Relaxed point defects in FeIr7 (P4/mmm)

Each is one defect in a periodic cell, named by the atoms that it adds and removes. Nearby atoms may have rearranged, and its site needn't be the most stable one. Unless it was free, the lattice is the bulk crystal's, which may come from another functional.

One Fe vacancy (Fe7Ir56, net moment 3.7 μB), relaxed in r2SCAN:
63
Lattice="-7.6487 -7.6475 0 0 7.6475 -7.6619 15.2974 15.295 -15.3239" pbc="T T T"
Ir 11.472 17.207 -21.068
Ir 13.385 17.207 -19.152
Ir 5.735 11.47 -17.238
Ir 7.649 13.383 -17.242
Ir 9.56 15.295 -17.238
Ir 13.39 15.295 -17.232
Ir 11.474 17.207 -17.242
Ir 5.743 9.555 -15.324
Ir 9.554 9.555 -15.324
Fe 7.649 11.455 -15.324
Ir 9.56 13.384 -15.324
Fe 11.485 15.295 -15.324
Ir 0 5.735 -13.406
Ir 3.825 5.736 -13.406
Ir 1.911 7.647 -13.41
Ir 5.742 7.647 -13.416
Ir 7.649 9.549 -13.419
Ir 3.825 9.559 -13.406
Ir 5.735 11.47 -13.41
Ir 9.563 11.47 -13.41
Ir 1.912 5.735 -11.49
Ir 5.737 5.735 -11.496
Ir 3.824 7.647 -11.493
Ir 7.649 7.647 -11.512
Ir 5.737 9.56 -11.496
Ir 9.561 9.56 -11.496
Ir 7.649 11.471 -11.493
Ir 11.473 11.471 -11.493
Ir -1.914 3.825 -9.576
Ir 1.914 3.825 -9.576
Ir 0 5.746 -9.567
Ir 3.824 5.736 -9.58
Ir 1.907 7.647 -9.57
Ir 5.738 7.647 -9.576
Ir 3.824 9.559 -9.58
Ir 7.649 9.56 -9.58
Ir -1.911 1.911 -7.662
Ir 1.911 1.911 -7.662
Fe 0 3.84 -7.662
Fe 3.824 3.824 -7.662
Ir -1.905 5.74 -7.662
Ir 1.905 5.74 -7.662
Ir 5.737 5.736 -7.662
Fe 3.812 7.647 -7.662
Fe 7.649 7.647 -7.662
Ir -5.742 0 -5.754
Ir 0 5.746 -5.757
Ir -3.825 -1.912 -5.744
Ir -1.911 0 -5.748
Ir 0 1.912 -5.744
Ir -1.914 3.825 -5.748
Ir 1.914 3.825 -5.748
Ir -5.737 -1.912 -3.834
Ir -1.912 -1.912 -3.828
Ir -3.824 0 -3.831
Ir 0 0 -3.812
Ir 1.912 1.912 -3.828
Ir 0 3.824 -3.831
Ir 3.824 3.824 -3.831
Ir -5.735 -3.825 -1.914
Ir -3.824 -1.912 -1.918
Ir 0 1.902 -1.905
Fe -3.824 -3.824 0

One Ir vacancy (Fe8Ir55), relaxed in r2SCAN:
63
Lattice="-7.6487 -7.6475 0 0 7.6475 -7.6619 15.2974 15.295 -15.3239" pbc="T T T"
Ir 7.647 13.386 -21.072
Ir 9.561 15.318 -21.055
Ir 11.449 17.207 -21.053
Ir 7.644 11.476 -19.155
Ir 9.561 13.406 -19.155
Ir 11.451 15.319 -19.155
Ir 13.361 17.207 -19.155
Ir 11.451 19.095 -19.155
Ir 9.561 15.318 -17.254
Ir 11.449 17.207 -17.257
Ir 5.734 11.473 -17.233
Ir 7.647 13.386 -17.237
Ir 11.475 13.386 -17.237
Ir 13.383 15.293 -17.233
Fe 0 7.646 -15.317
Fe 3.824 7.646 -15.317
Ir 5.737 9.559 -15.324
Ir 9.561 9.559 -15.313
Fe 7.649 11.472 -15.331
Ir 9.561 13.383 -15.324
Ir 1.912 7.646 -13.405
Ir 5.739 7.646 -13.415
Ir 3.827 9.559 -13.4
Ir 7.673 9.559 -13.391
Ir 9.561 11.448 -13.393
Ir 5.739 11.473 -13.415
Ir 7.647 13.38 -13.41
Ir 11.474 13.38 -13.41
Ir 1.912 5.713 -11.493
Ir 5.736 5.735 -11.493
Ir 3.829 7.642 -11.493
Ir 7.671 7.671 -11.493
Ir 5.76 9.559 -11.493
Ir 7.671 11.448 -11.493
Ir -1.91 3.825 -9.571
Ir 1.912 3.8 -9.593
Ir -0.001 5.733 -9.575
Ir 3.826 5.733 -9.575
Ir 1.912 7.646 -9.581
Ir 5.739 7.646 -9.571
Ir 3.827 9.559 -9.586
Ir 7.673 9.559 -9.595
Ir -1.912 1.912 -7.662
Ir 1.912 1.912 -7.673
Fe 0 3.825 -7.655
Fe 3.824 3.825 -7.655
Ir 1.912 5.735 -7.662
Ir 5.737 5.736 -7.662
Fe 0 7.646 -7.669
Fe 3.824 7.646 -7.669
Ir -1.915 -0.002 -5.753
Ir -1.915 3.825 -5.753
Ir -3.823 -1.909 -5.749
Ir -0.002 1.912 -5.738
Ir 1.912 3.826 -5.743
Ir -3.82 -3.819 -3.831
Ir -1.912 -1.912 -3.831
Ir -0.004 -0.005 -3.831
Ir 1.912 1.912 -3.831
Ir -5.737 -3.822 -1.919
Ir -0.002 1.912 -1.924
Fe -3.824 -3.823 -0.007
Ir -1.912 -1.912 0
